Relaxed structures from a DFT study of gaseous Si2H6; name: disilane

They can include metastable forms and fragments. An ion may have rearranged or come apart. Learned potentials proposed many of the starting structures.

The cation of SiH3(SiH3) (6 H and 2 Si atoms, charge +1, doublet), relaxed in ωB97X-D3(BJ):
8
pbc="F F F"
Si -0.657 -1.148 -0.22
H 0.336 -1.785 -1.101
H -1.869 -0.584 -0.838
H -0.743 -1.611 1.175
Si 0.657 1.148 0.219
H 0.751 1.622 -1.172
H 1.865 0.576 0.838
H -0.34 1.78 1.1

The anion of SiH3(SiH3) (6 H and 2 Si atoms, charge -1, doublet), relaxed in ωB97X-D3(BJ):
8
pbc="F F F"
Si -0.61 -1.072 0.132
H -0.006 -1.929 -0.951
H -1.981 -0.737 -0.398
H -0.994 -2.184 1.155
Si 0.61 1.072 -0.132
H 0.994 2.183 -1.155
H 1.981 0.738 0.398
H 0.006 1.93 0.951
